Relaxed crystal structures

GeAs2Se3 (P41212), relaxed in r2SCAN+rVV10:
{"group": "P4_12_12", "cell": {"a": 11.098, "c": 5.481}, "sites": [["Ge", "4a", 0.0823, 0.0823, 0], ["Se", "4a", 0.4092, 0.4092, 0], ["Se", "8b", 0.2589, 0.0572, 0.7619], ["As", "8b", 0.4057, 0.0955, 0.0749]]}

CaGe5(P2Se6)3 (Pc), relaxed in r2SCAN+rVV10:
{"group": "Pn", "cell": {"a": 9.705, "b": 7.675, "c": 20.155, "beta": 91.03}, "sites": [["Ca", "2a", 0.7799, 0.3705, 0.0153], ["Ge", "2a", 0.7371, 0.4001, 0.3291], ["Ge", "2a", 0.7409, 0.3925, 0.6587], ["Ge", "2a", 0.2141, 0.1386, 0.3239], ["Ge", "2a", 0.2081, 0.1415, 0.6545], ["Ge", "2a", 0.2105, 0.148, 0.9881], ["P", "2a", 0.1034, 0.1522, 0.1506], ["P", "2a", 0.1061, 0.1478, 0.4822], ["P", "2a", 0.1067, 0.1452, 0.8157], ["P", "2a", 0.9763, 0.3601, 0.1964], ["P", "2a", 0.9749, 0.363, 0.5228], ["P", "2a", 0.9708, 0.3506, 0.8581], ["Se", "2a", 0.3005, 0.279, 0.128], ["Se", "2a", 0.3054, 0.2625, 0.4629], ["Se", "2a", 0.3033, 0.2761, 0.7956], ["Se", "2a", 0.7726, 0.2479, 0.2102], ["Se", "2a", 0.7722, 0.2457, 0.542], ["Se", "2a", 0.7719, 0.2368, 0.8761], ["Se", "2a", -0.0036, 0.0581, 0.0589], ["Se", "2a", 0.0044, 0.0476, 0.3914], ["Se", "2a", 0.0038, 0.0465, 0.7248], ["Se", "2a", 0.0926, 0.4427, 0.2846], ["Se", "2a", 0.0903, 0.4372, 0.615], ["Se", "2a", 0.085, 0.4373, 0.9486], ["Se", "2a", 0.1054, 0.9488, 0.2257], ["Se", "2a", 0.0957, 0.947, 0.5609], ["Se", "2a", 0.1072, 0.9477, 0.8935], ["Se", "2a", 0.9815, 0.5713, 0.1225], ["Se", "2a", 0.981, 0.5758, 0.4548], ["Se", "2a", 0.9849, 0.5667, 0.7874]]}

SrGe5(P2Se6)3 (Pc), relaxed in r2SCAN+rVV10:
{"group": "Pn", "cell": {"a": 9.808, "b": 23.122, "c": 6.734, "beta": 90.59}, "sites": [["Sr", "2a", 0.7822, 0.789, 0.063], ["Ge", "2a", 0.7434, 0.128, 0.9716], ["Ge", "2a", 0.7398, 0.4656, 0.9806], ["Ge", "2a", 0.1958, 0.046, 0.967], ["Ge", "2a", 0.2102, 0.3813, 0.9625], ["Ge", "2a", 0.2143, 0.7187, 0.965], ["P", "2a", 0.1002, 0.0493, 0.4507], ["P", "2a", 0.105, 0.3837, 0.4452], ["P", "2a", 0.1091, 0.7169, 0.4501], ["P", "2a", 0.9708, 0.1217, 0.5685], ["P", "2a", 0.9768, 0.4538, 0.5764], ["P", "2a", 0.9738, 0.7843, 0.5801], ["Se", "2a", 0.2978, 0.0858, 0.3895], ["Se", "2a", 0.3025, 0.4247, 0.3879], ["Se", "2a", 0.3015, 0.7606, 0.3811], ["Se", "2a", 0.7671, 0.0836, 0.6222], ["Se", "2a", 0.7742, 0.4181, 0.621], ["Se", "2a", 0.775, 0.7461, 0.6143], ["Se", "2a", -0.0042, 0.0147, 0.1824], ["Se", "2a", 0.0059, 0.3507, 0.1737], ["Se", "2a", 0.0066, 0.6827, 0.1786], ["Se", "2a", 0.0749, 0.1444, 0.8533], ["Se", "2a", 0.0911, 0.4806, 0.8432], ["Se", "2a", 0.0836, 0.8124, 0.8522], ["Se", "2a", 0.0943, 0.3188, 0.6835], ["Se", "2a", 0.1123, 0.6507, 0.6804], ["Se", "2a", 0.088, 0.9833, 0.6836], ["Se", "2a", 0.9775, 0.1926, 0.3647], ["Se", "2a", 0.991, 0.5244, 0.3612], ["Se", "2a", 0.9833, 0.8579, 0.3746]]}

SrGe5(P2Se6)3 (Pc), relaxed in r2SCAN+rVV10:
{"group": "Pn", "cell": {"a": 9.807, "b": 7.729, "c": 20.193, "beta": 90.53}, "sites": [["Sr", "2a", 0.7825, 0.364, 0.0206], ["Ge", "2a", 0.7365, 0.4064, 0.327], ["Ge", "2a", 0.7438, 0.3896, 0.6573], ["Ge", "2a", 0.2118, 0.1419, 0.3239], ["Ge", "2a", 0.1995, 0.1411, 0.6525], ["Ge", "2a", 0.2092, 0.1482, 0.9872], ["P", "2a", 0.1054, 0.156, 0.1513], ["P", "2a", 0.1022, 0.1476, 0.4825], ["P", "2a", 0.1073, 0.1426, 0.8157], ["P", "2a", 0.9787, 0.3637, 0.1966], ["P", "2a", 0.971, 0.3633, 0.5215], ["P", "2a", 0.9711, 0.3473, 0.857], ["Se", "2a", 0.2996, 0.2834, 0.1278], ["Se", "2a", 0.3028, 0.2526, 0.4655], ["Se", "2a", 0.3016, 0.2728, 0.7945], ["Se", "2a", 0.7754, 0.254, 0.2077], ["Se", "2a", 0.7683, 0.2498, 0.5398], ["Se", "2a", 0.7735, 0.2355, 0.8733], ["Se", "2a", 0.0016, 0.0539, 0.0609], ["Se", "2a", 0.0049, 0.0472, 0.3915], ["Se", "2a", 0.0054, 0.0391, 0.7263], ["Se", "2a", 0.0907, 0.4422, 0.2853], ["Se", "2a", 0.0766, 0.4306, 0.6164], ["Se", "2a", 0.0851, 0.4339, 0.9469], ["Se", "2a", 0.1076, 0.9548, 0.2266], ["Se", "2a", 0.0824, 0.9517, 0.562], ["Se", "2a", 0.1086, 0.9479, 0.8941], ["Se", "2a", 0.9859, 0.5775, 0.1247], ["Se", "2a", 0.9792, 0.5749, 0.4541], ["Se", "2a", 0.9872, 0.5631, 0.7869]]}

SrGe5(P2Se6)3 (Pc), relaxed in r2SCAN+rVV10:
{"group": "Pc", "cell": {"a": 16.709, "b": 7.702, "c": 11.931, "beta": 87.95}, "sites": [["Sr", "2a", 0.2411, 0.3628, 0.5488], ["Ge", "2a", 0.5857, 0.3977, 0.1496], ["Ge", "2a", 0.9186, 0.3975, 0.8155], ["Ge", "2a", 0.0796, 0.1476, 0.1229], ["Ge", "2a", 0.4155, 0.1348, 0.7941], ["Ge", "2a", 0.7487, 0.147, 0.4565], ["P", "2a", 0.8843, 0.1477, 0.2173], ["P", "2a", 0.2179, 0.1489, 0.8884], ["P", "2a", 0.5538, 0.1459, 0.5537], ["P", "2a", 0.1335, 0.3614, 0.841], ["P", "2a", 0.4663, 0.3507, 0.507], ["P", "2a", 0.7987, 0.3598, 0.175], ["Se", "2a", 0.9703, 0.2768, 0.3254], ["Se", "2a", 0.3043, 0.2537, 0.9989], ["Se", "2a", 0.6386, 0.2758, 0.6625], ["Se", "2a", 0.0511, 0.2441, 0.7234], ["Se", "2a", 0.385, 0.2427, 0.3898], ["Se", "2a", 0.7161, 0.2517, 0.0562], ["Se", "2a", 0.9412, 0.0474, 0.0613], ["Se", "2a", 0.2739, 0.0435, 0.7297], ["Se", "2a", 0.6106, 0.0468, 0.3967], ["Se", "2a", 0.748, 0.4413, 0.3396], ["Se", "2a", 0.0759, 0.4382, 0.0035], ["Se", "2a", 0.413, 0.4308, 0.672], ["Se", "2a", 0.8057, 0.9514, 0.2939], ["Se", "2a", 0.1331, 0.9519, 0.9556], ["Se", "2a", 0.4767, 0.9461, 0.6306], ["Se", "2a", 0.2049, 0.5732, 0.7758], ["Se", "2a", 0.5417, 0.5674, 0.4468], ["Se", "2a", 0.875, 0.5723, 0.1123]]}

SrGe5(P2Se6)3 (Pc), relaxed in r2SCAN+rVV10:
{"group": "Pn", "cell": {"a": 29.425, "b": 7.73, "c": 6.743, "beta": 90.39}, "sites": [["Sr", "2a", 0.26, 0.3585, 0.0634], ["Ge", "2a", 0.5803, 0.3882, 0.9743], ["Ge", "2a", 0.9163, 0.4031, 0.9662], ["Ge", "2a", 0.0685, 0.1565, 0.9646], ["Ge", "2a", 0.4028, 0.1349, 0.9573], ["Ge", "2a", 0.7338, 0.1466, 0.9675], ["P", "2a", 0.0346, 0.1532, 0.4491], ["P", "2a", 0.3695, 0.1454, 0.4466], ["P", "2a", 0.7014, 0.1518, 0.4528], ["P", "2a", 0.325, 0.349, 0.5779], ["P", "2a", 0.6576, 0.3669, 0.5695], ["P", "2a", 0.9919, 0.3652, 0.5751], ["Se", "2a", 0.0995, 0.2829, 0.3864], ["Se", "2a", 0.4348, 0.27, 0.3811], ["Se", "2a", 0.7679, 0.2578, 0.3957], ["Se", "2a", 0.2584, 0.2411, 0.612], ["Se", "2a", 0.5907, 0.2474, 0.6239], ["Se", "2a", 0.9232, 0.2615, 0.6167], ["Se", "2a", 0.0011, 0.0535, 0.18], ["Se", "2a", 0.3345, 0.0411, 0.1781], ["Se", "2a", 0.668, 0.0472, 0.1833], ["Se", "2a", 0.0265, 0.4441, 0.8503], ["Se", "2a", 0.3624, 0.4262, 0.849], ["Se", "2a", 0.6926, 0.4368, 0.8524], ["Se", "2a", 0.034, 0.959, 0.6836], ["Se", "2a", 0.3687, 0.9449, 0.6744], ["Se", "2a", 0.6955, 0.957, 0.6914], ["Se", "2a", 0.3298, 0.5676, 0.3705], ["Se", "2a", 0.6599, 0.5767, 0.3644], ["Se", "2a", 0.9959, 0.5783, 0.3634]]}

CaGe5(P2Se6)3 (P1), relaxed in r2SCAN+rVV10:
{"group": "P1", "cell": {"a": 10.163, "b": 11.815, "c": 14.161, "alpha": 72.3, "beta": 85.04, "gamma": 68.34}, "sites": [["Ca", "1a", 0.0028, 0.4234, 0.3691], ["Ca", "1a", 0.1718, 0.8399, 0.4556], ["Ge", "1a", 0.6743, 0.02, 0.717], ["Ge", "1a", 0.3502, 0.687, 0.0497], ["Ge", "1a", 0.8157, 0.4503, 0.7868], ["Ge", "1a", 0.4873, 0.1188, 0.1176], ["Ge", "1a", 0.0201, 0.0732, 0.1332], ["Ge", "1a", 0.6808, 0.753, 0.4601], ["Ge", "1a", 0.3399, 0.4155, 0.7945], ["Ge", "1a", 0.4886, 0.3407, 0.3679], ["Ge", "1a", 0.1539, 0.0118, 0.6992], ["Ge", "1a", 0.8261, 0.675, 0.0348], ["P", "1a", 0.2121, 0.1692, 0.9349], ["P", "1a", 0.8843, 0.836, 0.2681], ["P", "1a", 0.5387, 0.5091, 0.6009], ["P", "1a", 0.686, 0.432, 0.1723], ["P", "1a", 0.3461, 0.106, 0.501], ["P", "1a", 0.0163, 0.7698, 0.8374], ["P", "1a", 0.1109, 0.7172, 0.2562], ["P", "1a", 0.7651, 0.3958, 0.5803], ["P", "1a", 0.4398, 0.0572, 0.9185], ["P", "1a", 0.2889, 0.1295, 0.3455], ["P", "1a", 0.9651, 0.7937, 0.6805], ["P", "1a", 0.6329, 0.4613, 0.0142], ["Se", "1a", 0.2146, 0.2371, 0.063], ["Se", "1a", 0.8692, 0.9063, 0.3946], ["Se", "1a", 0.542, 0.5752, 0.7295], ["Se", "1a", 0.516, 0.5869, 0.2137], ["Se", "1a", 0.1824, 0.2518, 0.5515], ["Se", "1a", 0.8429, 0.9221, 0.8798], ["Se", "1a", 0.1155, 0.6463, 0.129], ["Se", "1a", 0.7756, 0.3196, 0.4586], ["Se", "1a", 0.4507, 0.9708, 0.8003], ["Se", "1a", 0.4548, 0.9755, 0.3001], ["Se", "1a", 0.1239, 0.6432, 0.6331], ["Se", "1a", 0.7881, 0.3054, 0.9668], ["Se", "1a", 0.0914, 0.0423, 0.9609], ["Se", "1a", 0.7604, 0.7086, 0.2913], ["Se", "1a", 0.4181, 0.382, 0.6246], ["Se", "1a", 0.6921, 0.2419, 0.2608], ["Se", "1a", 0.3552, 0.9115, 0.5907], ["Se", "1a", 0.0265, 0.578, 0.9272], ["Se", "1a", 0.5446, 0.1959, 0.8929], ["Se", "1a", 0.2185, 0.8555, 0.2333], ["Se", "1a", 0.8761, 0.5318, 0.5578], ["Se", "1a", 0.2859, 0.3226, 0.2658], ["Se", "1a", 0.9604, 0.9884, 0.5994], ["Se", "1a", 0.6283, 0.6547, 0.9358], ["Se", "1a", 0.8305, 0.9755, 0.1216], ["Se", "1a", 0.4832, 0.6534, 0.4551], ["Se", "1a", 0.1552, 0.3117, 0.7898], ["Se", "1a", 0.8998, 0.4415, 0.1596], ["Se", "1a", 0.5603, 0.1096, 0.4904], ["Se", "1a", 0.227, 0.7808, 0.826], ["Se", "1a", 0.1755, 0.5764, 0.3978], ["Se", "1a", 0.8329, 0.2598, 0.7282], ["Se", "1a", 0.5081, 0.9223, 0.0658], ["Se", "1a", 0.4138, 0.4702, 0.0185], ["Se", "1a", 0.0779, 0.1268, 0.3493], ["Se", "1a", 0.7452, 0.8025, 0.6841]]}

CaGe5P6Se17S (Pc), relaxed in r2SCAN+rVV10:
{"group": "Pc", "cell": {"a": 16.67, "b": 7.635, "c": 11.78, "beta": 88}, "sites": [["Ca", "2a", 0.2464, 0.3705, 0.5473], ["Ge", "2a", 0.5864, 0.3932, 0.1466], ["Ge", "2a", 0.9171, 0.394, 0.8199], ["Ge", "2a", 0.0815, 0.1492, 0.1292], ["Ge", "2a", 0.4155, 0.1361, 0.7946], ["Ge", "2a", 0.7479, 0.1521, 0.451], ["P", "2a", 0.8854, 0.1484, 0.2156], ["P", "2a", 0.219, 0.1481, 0.8895], ["P", "2a", 0.5533, 0.1458, 0.552], ["P", "2a", 0.133, 0.3604, 0.8441], ["P", "2a", 0.4653, 0.3523, 0.5058], ["P", "2a", 0.7981, 0.3598, 0.1757], ["Se", "2a", 0.9713, 0.2765, 0.3267], ["Se", "2a", 0.3059, 0.262, 0.999], ["Se", "2a", 0.6381, 0.2757, 0.6624], ["Se", "2a", 0.0464, 0.2374, 0.7318], ["Se", "2a", 0.3803, 0.2425, 0.3918], ["Se", "2a", 0.7174, 0.2521, 0.0518], ["Se", "2a", 0.9442, 0.0508, 0.0582], ["Se", "2a", 0.2738, 0.0505, 0.726], ["Se", "2a", 0.6097, 0.0479, 0.3921], ["S", "2a", 0.7484, 0.4266, 0.3301], ["Se", "2a", 0.0819, 0.4478, 0.0102], ["Se", "2a", 0.412, 0.4357, 0.672], ["Se", "2a", 0.8066, 0.9489, 0.2918], ["Se", "2a", 0.1392, 0.9433, 0.9615], ["Se", "2a", 0.4757, 0.9442, 0.6282], ["Se", "2a", 0.2052, 0.5671, 0.7704], ["Se", "2a", 0.5419, 0.5669, 0.4414], ["Se", "2a", 0.8739, 0.5762, 0.1141]]}
